Relaxed surfaces of Ba5Ce4ZrO15 (C2/m)

Miller indices refer to the conventional cell with roughly a = 20.8 Å, b = 6.2 Å, c = 15.3 Å, beta = 120.0°. A slab's termination, or an adsorbate's site, needn't be the most stable one. Unless it was free, the lattice is the bulk crystal's, which may come from another functional.

A (31-2) slab (30 Ba, 24 Ce, 90 O and 6 Zr atoms), relaxed in r2SCAN with the first 50 atoms held:
150
Lattice="13.7551 0 0 -0.0399 13.8477 0 0 0 27.2337" pbc="T T F"
Ba 10.945 1.376 12.304
O 8.545 2.816 12.28
Ba 5.499 4.174 12.297
O 3.028 5.585 12.29
Ba 0.042 6.918 12.337
O 0.428 0.045 12.395
O 3.768 1.198 12.356
Ba 1.413 2.723 12.371
O 12.015 3.947 12.375
Ba 9.569 5.419 12.412
O 11.351 8.39 12.374
Ba 8.198 9.614 12.378
Ba 12.421 10.961 12.445
O 5.843 11.14 12.393
O 9.183 12.292 12.354
Ba 2.725 12.381 12.393
Ba 6.846 13.804 12.356
O 6.583 6.753 12.459
Ba 4.112 8.163 12.452
O 1.066 9.522 12.469
O 6.062 2.363 14.175
O 0.576 5.121 14.193
O 11.576 13.409 14.219
O 8.753 7.789 14.267
O 3.265 10.52 14.31
O 8.535 0.491 14.533
Ce 8.228 2.705 14.537
Ce 2.754 5.485 14.538
O 10.667 10.426 14.543
Ce 4.135 1.301 14.564
O 13.489 2.111 14.595
O 3.07 3.273 14.566
Ce 12.395 4.061 14.578
O 7.827 4.952 14.554
O 11.317 6.023 14.586
Zr 6.876 6.848 14.559
O 2.314 7.709 14.553
Ce 10.992 8.225 14.564
O 5.915 8.741 14.576
Zr 1.353 9.601 14.57
Ce 5.476 10.964 14.591
O 0.402 11.498 14.574
Ce 9.59 12.389 14.55
O 5.159 13.176 14.562
Ce 0.002 13.745 14.592
O 4.965 5.93 14.818
O 10.409 3.041 14.91
O 13.232 8.661 14.861
O 7.654 11.329 14.935
O 2.207 0.239 14.954
O 4.562 1.573 8.024
O 12.801 4.211 8.044
O 10.495 8.073 8.024
O 5.04 10.777 8.041
O 9.995 12.655 8.023
Ba 6.917 0.348 8.121
O 7.964 2.716 8.118
Ba 1.426 3.055 8.123
O 2.462 5.454 8.128
O 7.16 6.91 8.067
Ba 8.225 9.437 8.101
O 1.775 9.694 8.064
Ba 12.244 11.304 8.131
Ba 2.778 12.185 8.101
O 13.308 13.645 8.051
Ba 11.019 1.295 8.16
Ba 5.576 4.068 8.223
Ba 9.464 5.615 8.163
Ba 0.133 6.74 8.186
Ba 4.009 8.346 8.196
O 1.907 1.188 9.812
O 12.911 9.406 9.819
O 7.347 12.259 9.779
O 10.108 3.794 9.898
O 4.612 6.507 9.971
O 9.289 0.894 10.125
Ce 4.114 1.368 10.12
O 3.795 3.649 10.144
O 12.176 6.349 10.13
Ce 10.989 8.275 10.116
O 9.777 10.187 10.068
Ce 5.496 11.047 10.131
O 1.168 11.868 10.14
Ce 9.546 12.441 10.128
O 4.289 12.961 10.103
Ce 0.005 13.823 10.149
O 12.578 1.874 10.183
Zr 8.282 2.767 10.156
Ce 12.366 4.117 10.151
O 7.222 4.608 10.223
Zr 2.765 5.504 10.174
Ce 6.835 6.856 10.214
O 1.713 7.356 10.202
O 6.653 9.09 10.157
Ce 1.354 9.625 10.19
O 6.396 1.741 10.389
O 0.906 4.465 10.398
O 9.066 7.103 10.443
O 3.576 9.87 10.478
O 11.796 12.663 10.454
O 7.106 6.951 16.681
O 1.621 9.709 16.703
O 4.43 1.384 16.812
O 7.895 2.569 16.78
Ba 5.498 4.059 16.821
O 12.73 4.162 16.808
O 2.45 5.365 16.779
Ba 9.594 5.473 16.813
Ba 0.029 6.845 16.841
Ba 4.108 8.197 16.754
O 10.755 8.157 16.796
O 5.178 10.885 16.807
Ba 12.395 10.913 16.808
O 9.914 12.48 16.809
O 13.363 13.608 16.807
Ba 10.995 1.252 16.879
Ba 1.404 2.672 16.867
Ba 8.257 9.552 16.869
Ba 2.723 12.305 16.87
Ba 6.85 13.737 16.873
O 4.8 6.163 18.544
O 1.978 0.56 18.612
O 10.304 3.374 18.563
O 13.083 8.924 18.607
O 7.463 11.656 18.627
O 8.983 0.595 18.738
O 13.074 1.876 18.723
O 3.467 3.357 18.745
O 7.507 4.757 18.702
O 2.046 7.532 18.725
O 6.178 8.987 18.722
Zr 5.47 10.967 18.725
O 0.683 11.744 18.719
O 4.787 12.963 18.741
Zr 13.664 13.708 18.724
O 11.724 6.128 18.756
O 10.291 10.28 18.771
Ce 4.112 1.217 18.933
Ce 8.203 2.669 18.916
Ce 12.412 4.003 18.922
Ce 2.734 5.431 18.927
Ce 6.862 6.882 18.854
Ce 11.016 8.188 18.944
Ce 1.442 9.656 18.886
Ce 9.65 12.362 18.94
O 8.939 7.484 18.976
O 6.188 1.904 19.112
O 0.708 4.688 19.109
O 3.513 10.3 19.056
O 11.754 13.051 19.133

A (510) slab (40 Ba, 32 Ce, 120 O and 8 Zr atoms), relaxed in r2SCAN:
200
Lattice="15.1675 0 0 -5.1626 17.8077 0 0 0 27.9088" pbc="T T F"
O 1.101 5.966 8.337
O 1.7 1.031 8.361
O 6.835 4.644 8.363
O 11.781 8.173 8.387
O 6.063 9.513 8.388
O 1.618 11.717 8.392
O 11.066 13.032 8.394
O 6.644 15.31 8.361
O 11.285 2.508 8.477
O 1.051 16.715 8.508
Ba 11.35 0.044 9.292
Ce 0.179 0.11 9.317
Ba 1.26 3.554 9.344
Ce 5.368 3.639 9.322
Ce 2.518 7.028 9.301
Ce 7.508 10.583 9.303
Ce 0.126 10.735 9.342
Ce -2.681 14.142 9.31
Ce 5.141 14.372 9.321
Ba 3.986 0.064 9.355
O 14.133 2.033 9.445
Ba 9.017 3.558 9.409
O 4.1 5.462 9.424
Ba -1.182 7.111 9.398
Ce 10.342 7.151 9.372
O 9.012 8.931 9.413
Ba 3.867 10.73 9.402
O -1.101 12.582 9.424
Ba 1.173 14.243 9.356
Ba 8.855 14.266 9.4
O 3.92 16.289 9.414
O 6.462 1.662 9.531
Ba 6.417 7.089 9.458
O 1.145 8.781 9.499
Ba 11.358 10.604 9.462
O 6.168 12.371 9.47
O -4.073 15.872 9.451
Zr 12.585 3.428 9.594
O 11.505 5.241 9.567
Zr 2.364 17.653 9.602
O 9.139 1.128 10.514
O 3.656 2.616 10.46
O -0.975 4.69 10.466
O 4.053 8.236 10.527
O 9.048 11.757 10.547
O 3.452 13.361 10.473
O -1.152 15.432 10.509
O 8.474 16.942 10.484
O 8.691 6.122 10.677
O -1.563 9.723 10.656
O 1.161 0.594 11.225
O 6.299 4.286 11.237
O 1.697 6.293 11.216
O 6.743 9.859 11.237
O -3.425 13.396 11.241
O 6.08 14.868 11.246
O 11.867 2.798 11.319
O 11.276 7.844 11.252
O 1.07 11.255 11.254
O 1.678 17.013 11.332
O 4.13 0.131 12.332
O 9.025 3.702 12.337
Ba 3.982 5.384 12.338
O -1.125 7.271 12.291
O 4.046 10.817 12.258
O 9.033 14.327 12.262
Ce 2.673 1.8 12.369
Ba 6.417 1.839 12.403
Ce 10.131 1.77 12.426
Ba 14.079 1.755 12.428
O 1.156 3.408 12.414
Ce 0.022 5.333 12.369
Zr 7.713 5.348 12.414
Ba 11.393 5.391 12.426
O 6.351 6.969 12.419
Ba 1.246 8.835 12.375
Zr -2.45 8.898 12.404
Ce 5.133 8.88 12.417
Ba 8.95 8.868 12.427
Ba -1.257 12.388 12.427
Ba 6.363 12.415 12.412
Ce 10.13 12.397 12.434
Ce 2.57 12.463 12.394
O 1.043 14.081 12.355
Ba -3.801 15.945 12.386
Ce -0.064 15.966 12.444
Ce 7.611 16.04 12.389
O 11.345 10.519 12.451
Ba 3.87 16.008 12.474
O 6.125 17.687 12.523
O 4.127 3.001 13.59
O 13.621 4.383 13.65
O 9.073 6.402 13.634
O 3.533 7.937 13.646
O -1.082 9.927 13.628
O 4.053 13.564 13.65
O 9.146 17.123 13.602
O 8.558 0.798 13.667
O 8.56 11.484 13.774
O -1.637 15.022 13.755
O 11.77 8.053 14.135
O 1.767 0.932 14.242
O 6.799 4.515 14.154
O 11.184 2.414 14.307
O 1.11 5.973 14.259
O 6.245 9.61 14.281
O 1.629 11.6 14.263
O 11.258 13.136 14.275
O 6.709 15.154 14.259
O 1.036 16.537 14.319
O 14.205 1.85 15.386
Ba 1.293 3.53 15.435
Ce 12.719 3.497 15.52
Ce 5.226 3.571 15.465
Ba 8.964 3.592 15.523
Ba -1.2 7.123 15.497
Ce 2.592 7.074 15.515
Ba 6.42 7.15 15.482
Ce 10.2 7.141 15.474
O 8.985 9.018 15.457
Zr 7.613 10.639 15.505
Ce 0.03 10.657 15.492
Ba 3.917 10.702 15.534
Ba 11.38 10.669 15.482
O -1.189 12.568 15.49
Ba 8.937 14.146 15.483
Zr -2.55 14.19 15.495
Ce 5.141 14.204 15.54
O 4.007 16.129 15.495
Ba -1.254 17.698 15.506
Ce 2.489 17.737 15.54
Ce -4.969 17.767 15.483
Ba 6.251 17.782 15.481
O 6.195 1.598 15.576
O 11.297 5.21 15.647
O 4.119 5.456 15.554
O 6.288 12.266 15.618
Ba 1.181 14.153 15.57
O -3.862 15.835 15.571
O 1.116 8.72 15.651
O 3.485 2.525 16.577
O 8.463 16.739 16.59
O 9.164 1.136 16.684
O -0.918 4.669 16.663
O 8.587 6.141 16.668
O 4.093 8.282 16.655
O -1.58 9.678 16.671
O 9.054 11.694 16.657
O 3.466 13.244 16.693
O -1.136 15.251 16.671
O -3.528 13.415 17.231
O 6.726 9.814 17.253
O 1.186 0.602 17.395
O 11.856 2.595 17.425
O 6.314 4.105 17.4
O 1.711 6.176 17.436
O 11.282 7.78 17.361
O 1.11 11.302 17.382
O 6.138 14.848 17.443
O 1.507 16.921 17.449
Zr 2.798 1.884 18.307
O 8.825 14.297 18.342
Zr 7.745 16.11 18.315
O 3.863 0.068 18.378
O -1.006 7.167 18.439
Ba 8.972 8.934 18.447
O 4.018 10.756 18.41
O 1.243 3.248 18.495
O 9.236 3.666 18.457
Ba 11.475 5.271 18.509
O 6.264 6.955 18.485
Ba 1.296 8.807 18.507
O 11.318 10.606 18.496
Ba -1.254 12.449 18.451
Ba 6.344 12.426 18.511
Ce 9.988 12.386 18.537
O 1.062 14.075 18.485
Ba -3.854 15.98 18.5
O 6.198 17.504 18.464
Ce 10.146 1.62 18.592
Ba 6.339 1.665 18.554
Ba 14.143 1.686 18.617
Ce 0.022 5.166 18.588
Ba 3.99 5.294 18.553
Ce 7.844 5.396 18.598
Ce 5.036 8.803 18.567
Ce -2.346 8.954 18.606
Ce 2.645 12.509 18.608
Ce -0.206 15.898 18.587
Ba 3.903 15.983 18.565
O 4.111 2.822 19.401
O 9.045 17.029 19.432
O 8.625 0.699 19.548
O 13.686 4.227 19.548
O 9.264 6.505 19.515
O 3.545 7.82 19.517
O -0.9 10.024 19.521
O 8.549 11.365 19.522
O -1.672 14.893 19.545
O 4.062 13.571 19.572

A (31-2) slab (30 Ba, 24 Ce, 90 O and 6 Zr atoms), relaxed in r2SCAN with the first 70 atoms held:
150
Lattice="13.7551 0 0 -0.0399 13.8477 0 0 0 29.0131" pbc="T T F"
Ba 6.881 0.062 12.239
O 4.409 1.472 12.232
Ba 12.287 11.111 12.246
O 9.886 12.551 12.222
Ba 1.423 2.806 12.28
O 12.733 4.278 12.317
Ba 9.579 5.502 12.32
O 7.225 7.027 12.336
O 10.564 8.18 12.296
Ba 4.107 8.268 12.335
Ba 8.227 9.692 12.298
O 1.769 9.78 12.338
O 5.109 10.933 12.298
Ba 2.755 12.458 12.313
O 13.356 13.682 12.317
Ba 10.951 1.307 12.354
O 7.964 2.64 12.401
Ba 5.493 4.051 12.394
O 2.448 5.409 12.412
Ba 0.047 6.849 12.388
O 1.957 1.008 14.136
O 7.404 12.099 14.117
O 10.134 3.676 14.21
O 12.957 9.297 14.161
O 4.646 6.408 14.253
O 9.209 0.839 14.497
Ce 4.135 1.373 14.48
O 12.699 1.911 14.528
Zr 8.258 2.736 14.501
O 3.696 3.597 14.495
Ce 12.374 4.112 14.507
O 7.297 4.628 14.518
Zr 2.734 5.489 14.512
O 12.049 6.314 14.485
Ce 6.857 6.852 14.533
O 1.784 7.386 14.517
Ce 10.971 8.277 14.493
O 6.541 9.064 14.505
Ce 1.383 9.632 14.534
O 9.877 10.227 14.475
Ce 5.476 11.036 14.507
O 1.076 11.846 14.538
Ce 9.569 12.44 14.479
O 4.412 13.009 14.509
Ce -0.019 13.796 14.521
O 6.346 1.817 14.761
O 0.858 4.549 14.803
O 9.035 7.216 14.877
O 3.549 9.974 14.896
O 11.751 12.776 14.852
Ba 10.945 1.376 16.626
O 8.545 2.816 16.602
Ba 5.499 4.174 16.619
O 3.028 5.585 16.612
O 0.428 0.045 16.717
O 3.768 1.198 16.678
Ba 1.413 2.723 16.693
O 12.015 3.947 16.696
Ba 9.569 5.419 16.733
Ba 0.042 6.918 16.659
O 11.351 8.39 16.696
Ba 8.198 9.614 16.7
O 5.843 11.14 16.715
O 9.183 12.292 16.675
Ba 2.725 12.381 16.715
Ba 6.846 13.804 16.678
O 6.583 6.753 16.781
Ba 4.112 8.163 16.774
O 1.066 9.522 16.791
Ba 12.421 10.961 16.767
O 0.386 0.258 8.06
O 3.671 1.233 8.127
Ba 10.943 1.225 8.097
O 8.674 2.56 8.087
O 11.902 3.805 8.054
Ba 7.108 0.238 8.217
Ba 1.423 2.57 8.206
Ba 9.711 5.104 8.219
O 9.268 12.938 8.158
Ba 2.623 12.783 8.277
O 8.906 7.586 9.463
O 3.386 10.518 9.571
O 0.886 4.864 9.662
O 4.851 13.129 9.926
O 6.134 1.926 9.985
O 11.46 13.393 10.008
Zr 4.143 1.423 10.077
Ce 12.453 4.172 10.054
O 11.391 6.235 10.065
Ce 10.923 8.367 10.137
Zr 9.588 12.441 10.059
Ce 13.655 13.792 10.123
O 13.39 2.158 10.215
Ce 8.233 2.719 10.198
O 3.292 3.333 10.224
O 7.809 4.99 10.16
Ce 2.809 5.515 10.237
Ce 6.909 6.948 10.168
Ce 1.383 9.62 10.2
Ce 5.489 11.035 10.158
O 0.75 11.653 10.191
O 10.299 10.434 10.321
O 8.778 0.577 10.395
O 2.183 7.619 10.447
O 6.118 8.944 10.412
O 7.514 11.778 10.387
O 2.221 0.495 10.46
O 10.37 3.372 10.513
O 4.887 6.099 10.586
O 13.057 8.911 10.564
O 6.105 2.125 18.427
O 11.651 13.162 18.449
O 0.622 4.853 18.5
O 8.809 0.605 18.566
O 2.214 7.648 18.618
O 8.771 7.729 18.553
O 3.438 10.294 18.626
O 4.834 13.128 18.601
O 0.653 11.639 18.693
Ce 4.083 1.277 18.846
Ce 8.183 2.71 18.777
O 7.7 4.892 18.789
Ce 2.759 5.506 18.815
O 11.357 6.067 18.798
O 10.203 10.42 18.822
Ce 9.569 12.453 18.813
O 13.356 1.99 18.948
O 3.183 3.235 18.853
Zr 6.849 6.802 18.936
Ce 11.053 8.281 18.89
Ce 5.463 11.037 18.855
Ce 0.03 13.706 18.876
Ce 12.294 4.052 18.959
O 4.858 6.299 19.029
O 13.248 8.68 19.006
Zr 1.365 9.632 18.955
O 6.102 8.944 19.087
O 10.106 3.361 19.351
O 7.566 11.555 19.442
O 2.086 0.639 19.55
Ba 8.33 9.289 20.736
Ba 1.281 3.121 20.795
Ba 9.569 5.655 20.807
Ba 3.885 7.987 20.796
O 2.319 5.665 20.927
Ba 0.049 7 20.916
O 7.321 6.992 20.887
O 1.684 9.134 20.855
O 12.845 4.42 20.959
O 10.607 7.967 20.953

A (101) slab (30 Ba, 24 Ce, 90 O and 6 Zr atoms), relaxed in r2SCAN with the first 70 atoms held:
150
Lattice="6.1645 0 0 0 31.1174 0 0 0 28.9006" pbc="T T F"
O 3.082 2.664 12.171
Ba 0 3.138 12.192
Ba 3.082 6.096 12.216
O 0 6.688 12.239
O 3.082 21.395 12.18
Ba 0 21.866 12.233
O 3.082 27.426 12.249
Ba 3.082 31.096 12.219
O 0 0.501 12.251
O 3.082 8.818 12.28
Ba 0 9.409 12.303
Ba 3.082 12.368 12.327
O 0 12.842 12.348
O 3.082 15.005 12.268
Ba 0 15.527 12.299
Ba 3.082 18.67 12.254
O 0 19.198 12.27
Ba 3.082 24.757 12.285
O 0 25.228 12.339
Ba 0 27.953 12.264
O 1.556 4.652 14.045
O 4.608 4.652 14.045
O 1.556 17.072 14.049
O 4.609 17.072 14.049
O 1.534 29.494 14.002
O 4.631 29.494 14.002
O 1.481 10.935 14.124
O 4.683 10.935 14.124
O 1.49 23.375 14.13
O 4.675 23.375 14.13
Ce 3.082 3.08 14.434
Ce 0 6.212 14.445
Zr 0 12.423 14.425
Ce 3.082 15.49 14.45
Ce 0 18.639 14.434
Ce 3.082 21.788 14.418
Zr 0 24.854 14.443
Ce 3.082 27.935 14.412
Ce 0 31.066 14.423
Ce 3.082 9.342 14.456
O 1.49 13.902 14.737
O 4.675 13.902 14.737
O 1.481 26.343 14.744
O 4.683 26.343 14.744
O 1.556 1.508 14.823
O 4.608 1.508 14.823
O 1.556 20.206 14.818
O 4.609 20.206 14.818
O 1.534 7.784 14.865
O 4.631 7.784 14.865
O 0 12.049 16.529
O 0 24.435 16.519
Ba 3.082 24.91 16.54
O 0 5.66 16.616
Ba 3.082 6.181 16.648
Ba 0 9.325 16.603
O 3.082 9.852 16.619
Ba 3.082 12.52 16.582
Ba 0 15.412 16.634
O 0 18.08 16.598
Ba 3.082 18.607 16.613
Ba 0 21.751 16.568
O 3.082 22.272 16.6
Ba 0 27.868 16.565
O 3.082 28.46 16.588
O 0 30.59 16.629
Ba 3.082 0.064 16.652
Ba 0 3.022 16.676
O 3.082 3.496 16.697
O 3.082 15.882 16.687
O 0 5.676 7.995
O 0 24.338 8.027
O 3.082 3.466 8.088
O 3.082 22.134 8.091
Ba 0 3.214 8.221
Ba 3.082 5.925 8.183
Ba 0 21.877 8.231
Ba 3.082 24.592 8.215
O 1.693 7.736 9.739
O 4.471 7.736 9.739
O 1.675 26.398 9.774
O 4.49 26.398 9.774
O 1.467 1.605 9.875
O 4.698 1.605 9.875
O 1.471 20.27 9.887
O 4.694 20.27 9.887
Zr 3.082 3.001 10.034
Ce 0 6.274 10.008
O 1.528 13.997 10.016
O 4.636 13.997 10.016
Zr 3.082 21.66 10.03
Ce 0 24.908 10.05
Ce 3.082 9.319 10.145
Ce 3.082 27.973 10.142
Ce 0 0.001 10.164
Ce 0 12.471 10.192
Ce 3.082 15.497 10.171
Ce 0 18.667 10.192
O 1.598 4.575 10.322
O 4.566 4.575 10.322
O 1.596 23.235 10.323
O 4.569 23.235 10.323
O 1.519 10.876 10.549
O 4.645 10.876 10.549
O 1.531 29.547 10.543
O 4.633 29.547 10.543
O 1.553 17.107 10.563
O 4.612 17.107 10.563
O 1.532 7.739 18.327
O 4.633 7.739 18.327
O 1.539 26.418 18.311
O 4.625 26.418 18.311
O 1.598 1.594 18.547
O 4.567 1.594 18.547
O 1.592 14.013 18.538
O 4.572 14.013 18.538
O 1.54 20.188 18.469
O 4.625 20.188 18.469
Ce 0 6.162 18.702
Ce 3.082 9.305 18.73
Ce 0 24.859 18.69
Ce 3.082 27.979 18.726
Zr 3.082 3.163 18.833
Ce 0 12.354 18.846
Zr 3.082 15.526 18.797
Ce 0 18.569 18.76
Ce 3.082 21.828 18.864
Ce 0 31.016 18.86
O 1.468 4.563 18.993
O 4.697 4.563 18.993
O 1.604 16.998 19.026
O 4.56 16.998 19.026
O 1.68 10.881 19.139
O 4.485 10.881 19.139
O 1.692 29.557 19.135
O 4.473 29.557 19.135
O 1.378 23.28 19.162
O 4.786 23.28 19.162
Ba 0 2.955 20.649
Ba 3.082 0.246 20.69
Ba 3.082 12.693 20.699
Ba 0 15.475 20.68
Ba 3.082 18.621 20.704
Ba 0 21.486 20.705
O 3.082 2.704 20.781
O 3.082 15.19 20.815
O 0 0.497 20.876
O 0 12.977 20.853
O 0 18.93 20.888
O 3.082 21.132 20.863

A (11-4) slab (40 Ba, 32 Ce, 120 O and 8 Zr atoms), relaxed in r2SCAN with the first 80 atoms held:
200
Lattice="10.759 0 0 3.5831 25.1472 0 0 0 27.8274" pbc="T T F"
O 7.342 16.095 12.044
O 3.754 6.045 12.101
O 3.777 21.13 12.111
O 7.407 1.119 12.159
O 10.981 11.175 12.165
Ba 1.712 8.809 12.336
Ba 9.011 13.8 12.346
Ce 5.379 15.068 12.337
Ba 5.334 18.827 12.291
Ce 5.431 0.005 12.407
Ba 1.799 1.272 12.398
Zr 9.003 2.502 12.37
Ba 5.43 3.761 12.382
Ce 1.78 5.031 12.365
Ba 9.098 6.264 12.408
Ce 5.405 7.536 12.372
Ce 9.03 10.042 12.379
Ba 5.38 11.311 12.363
Zr 1.807 12.571 12.374
Ba 12.65 16.299 12.35
Ce 8.977 17.589 12.354
Ce 12.576 20.11 12.372
Ce 5.416 22.631 12.39
Ba 12.502 23.921 12.394
Ba 9.059 21.392 12.453
O 10.588 3.897 12.579
O 7.056 9.027 12.643
O 3.403 13.953 12.585
O 10.616 19.089 12.633
O 7.051 24.125 12.7
O 2.879 3.55 13.628
O 4.045 8.784 13.632
O 6.455 13.565 13.593
O 11.363 13.768 13.642
O 2.903 18.636 13.638
O 7.827 3.715 13.679
O 7.672 18.861 13.685
O 4.058 23.883 13.659
O 10.069 8.573 13.758
O 10.072 23.65 13.761
O 9.734 1.462 14.069
O 1.217 6.32 14.149
O 2.555 11.532 14.067
O 4.955 16.321 14.142
O 4.999 1.251 14.195
O 6.165 6.484 14.2
O 8.569 11.299 14.169
O 9.724 16.546 14.19
O 12.023 21.414 14.186
O 6.172 21.618 14.234
O 5.576 11.057 15.128
O 1.988 1.008 15.184
O 9.215 6.138 15.248
O 12.77 16.093 15.195
O 9.224 21.229 15.243
Ba 10.705 3.771 15.419
Ba 3.614 6.274 15.446
Ba 7.245 8.763 15.43
Ce 3.613 10.03 15.42
Ba 10.884 11.261 15.433
Ce 7.211 12.551 15.438
Ba 3.568 13.79 15.375
Ce 3.597 25.14 15.448
Ba 7.332 1.226 15.491
Ce 3.639 2.499 15.455
Ce 7.264 5.004 15.463
Zr 10.8 7.533 15.458
Ce 10.81 15.072 15.455
Ba 7.293 16.355 15.536
Ce 3.65 17.593 15.473
Ba 10.736 18.883 15.477
Ce 7.248 20.114 15.49
Ba 3.616 21.382 15.481
Zr 10.82 22.611 15.453
Ba 7.247 23.871 15.465
O 5.29 3.99 15.727
O 1.637 8.915 15.668
O 8.85 14.052 15.716
O 12.405 24.007 15.662
O 5.285 19.087 15.783
O 9.665 1.623 8.329
O 8.384 11.033 8.339
O 2.487 11.641 8.309
O 9.708 16.622 8.316
O 11.967 21.138 8.322
O 6.082 21.68 8.338
O 4.822 0.982 8.382
O 1.177 6.091 8.408
O 6.113 6.579 8.354
O 4.744 16.143 8.399
O 1.931 1.067 9.234
O 5.492 11.093 9.246
Ba 10.783 18.868 9.247
O 9.087 21.147 9.184
Ce 10.674 0.152 9.314
Ce 3.695 2.391 9.297
Ba 10.708 3.835 9.299
Ce 7.181 5.168 9.325
Ba 3.623 6.22 9.331
O 9.128 6.285 9.262
Ba 7.2 8.809 9.296
Ce 3.474 10.183 9.306
Ce 7.258 12.431 9.269
Ba 3.515 13.879 9.276
Ce 10.752 15.205 9.302
Ba 7.208 16.257 9.292
O 12.712 16.304 9.267
Ce 7.092 20.206 9.285
Ce 10.822 22.514 9.268
Ba 7.11 23.912 9.298
Ba 7.241 1.249 9.428
Zr 10.908 7.369 9.437
O 1.547 8.916 9.449
Ba 10.798 11.237 9.405
Zr 3.719 17.418 9.438
Ba 3.606 21.256 9.359
O 5.334 3.905 9.537
O 8.889 13.961 9.502
O 5.137 18.956 9.464
O 12.386 24.101 9.507
O 8.176 18.565 10.438
O 2.326 3.877 10.482
O 4.577 8.544 10.477
O 9.596 8.882 10.524
O 5.892 13.911 10.455
O 13.139 18.934 10.472
O 4.621 23.675 10.501
O 8.287 3.552 10.635
O 11.862 13.603 10.621
O 9.493 23.935 10.561
O 10.196 1.244 11.186
O 4.313 1.557 11.232
O 6.725 6.169 11.205
O 11.45 6.604 11.181
O 2.982 11.262 11.17
O 7.906 11.59 11.187
O 10.292 16.223 11.179
O 4.261 16.656 11.184
O 6.702 21.237 11.189
O 11.489 21.661 11.18
O 8.353 3.431 16.646
O 2.319 3.866 16.622
O 4.731 8.478 16.595
O 9.607 8.791 16.641
O 11.897 13.521 16.647
O 5.925 13.945 16.638
O 8.366 18.526 16.644
O 13.094 18.959 16.648
O 4.721 23.593 16.641
O 9.645 23.92 16.657
O 11.516 6.482 17.193
O 11.524 21.579 17.207
O 10.207 1.153 17.303
O 6.718 6.158 17.345
O 3.134 11.247 17.266
O 8.006 11.507 17.326
O 4.467 1.491 17.35
O 10.247 16.248 17.356
O 4.451 16.617 17.389
O 6.735 21.271 17.372
O 3.71 6.13 18.291
O 11 11.082 18.32
O 3.738 21.221 18.325
O 7.497 1.119 18.378
Zr 8.895 2.666 18.39
Ba 1.803 8.786 18.399
O 7.49 16.226 18.364
Zr 8.908 17.764 18.39
Ba 12.588 23.945 18.422
Ba 1.844 1.226 18.532
Ba 5.421 3.815 18.496
Ce 1.863 4.867 18.502
Ba 9.095 6.199 18.528
Ce 5.349 7.643 18.531
Ce 9.129 9.883 18.514
Ba 5.517 11.27 18.529
Ba 9.021 13.926 18.468
Ce 5.535 14.976 18.543
Ba 5.419 18.925 18.535
Ce 12.635 19.977 18.525
Ce 9.153 25 18.521
O 10.675 3.75 18.565
O 7.113 8.968 18.593
Ce 1.805 12.668 18.56
O 3.54 14.035 18.644
Ba 12.603 16.314 18.58
O 10.674 18.878 18.561
Ba 9.112 21.303 18.551
Ce 5.369 22.752 18.559
O 7.136 24.089 18.581
O 7.867 3.944 19.419
O 4.222 9.053 19.446
O 7.883 19.039 19.429
O 2.931 3.456 19.474
O 10.138 8.412 19.498
O 6.545 13.502 19.489
O 11.419 14.044 19.505
O 2.919 18.56 19.511
O 10.14 23.541 19.518
O 4.243 24.149 19.489
